Relaxed surfaces of GeSi7 (P-43m)

Miller indices refer to the conventional cell with roughly a = 5.5 Å. A slab's termination, or an adsorbate's site, needn't be the most stable one. Unless it was free, the lattice is the bulk crystal's, which may come from another functional.

A (310) slab (12 Ge and 84 Si atoms), relaxed in r2SCAN:
96
Lattice="10.937 0 0 0 17.2929 0 0 0 24.2927" pbc="T T F"
Ge 5.699 1.814 7.485
Ge 0.478 2.084 7.632
Si 1.194 6.055 7.616
Si 5.619 10.337 7.591
Si 1.293 14.703 7.604
Si 2.06 3.949 7.835
Si 6.32 6.451 7.773
Si 4.766 8.222 7.824
Si 0.521 10.803 7.769
Si 2.094 12.563 7.821
Si 6.33 15.163 7.759
Si 4.796 16.944 7.838
Si 4.133 3.291 8.63
Si 2.685 7.592 8.629
Si 4.144 11.867 8.617
Si 2.725 16.275 8.661
Si 9.975 3.263 9.046
Si 7.794 7.611 9.036
Si 9.968 11.926 9.043
Si 7.801 16.316 9.03
Si 1.432 0.803 9.497
Si 6.812 1.022 9.517
Si 5.384 5.115 9.499
Si 10.912 5.303 9.497
Si 1.463 9.447 9.469
Si 6.864 9.656 9.464
Ge 5.394 13.742 9.488
Ge 10.905 14.004 9.495
Si 2.745 2.536 10.411
Si 4.073 6.847 10.412
Si 2.744 11.181 10.42
Si 8.223 2.644 10.459
Si 9.513 6.924 10.453
Si 8.234 11.276 10.456
Si 4.081 15.519 10.452
Si 9.503 15.649 10.468
Si 1.344 4.295 11.212
Si 6.821 4.374 11.242
Ge 5.513 8.613 11.242
Ge 0.018 8.672 11.242
Si 0.022 0.04 11.252
Si 1.335 12.919 11.252
Si 6.831 12.991 11.273
Si 5.491 17.271 11.251
Si 4.126 1.698 12.127
Si 9.604 1.738 12.15
Si 2.677 6.026 12.122
Si 4.136 10.367 12.143
Si 2.672 14.66 12.135
Si 8.145 6.079 12.171
Si 9.595 10.407 12.166
Si 8.141 14.738 12.158
Si 0.023 12.126 13.042
Si 5.49 12.065 13.041
Si 1.362 16.407 13.019
Si 6.803 16.479 13.04
Ge 5.486 3.433 13.05
Ge 0.044 3.492 13.051
Si 1.353 7.731 13.051
Si 6.813 7.81 13.08
Si 2.765 0.829 13.837
Si 4.045 5.181 13.84
Si 2.754 9.461 13.833
Si 4.035 13.749 13.824
Si 9.55 13.879 13.841
Si 8.213 0.924 13.872
Si 9.542 5.258 13.881
Si 8.213 9.569 13.882
Si 1.396 2.449 14.829
Si 6.931 2.658 14.823
Si 5.443 6.802 14.796
Si 10.852 6.99 14.794
Si 1.343 11.083 14.776
Si 6.901 11.302 14.796
Ge 5.437 15.394 14.797
Ge 10.863 15.656 14.804
Si 4.507 8.842 15.247
Si 4.5 0.179 15.25
Si 2.326 4.494 15.256
Si 2.332 13.082 15.263
Si 8.194 13.123 15.632
Si 9.613 0.238 15.676
Si 8.154 4.513 15.664
Si 9.602 8.814 15.663
Si 5.989 1.302 16.524
Si 10.235 3.883 16.469
Si 0.852 5.654 16.52
Si 7.529 8.156 16.458
Si 10.264 12.454 16.455
Si 0.862 14.235 16.533
Si 7.562 16.835 16.472
Si 0.15 1.768 16.702
Si 6.662 6.05 16.677
Ge 5.947 10.021 16.66
Si 6.761 14.695 16.688
Ge 0.23 10.291 16.807
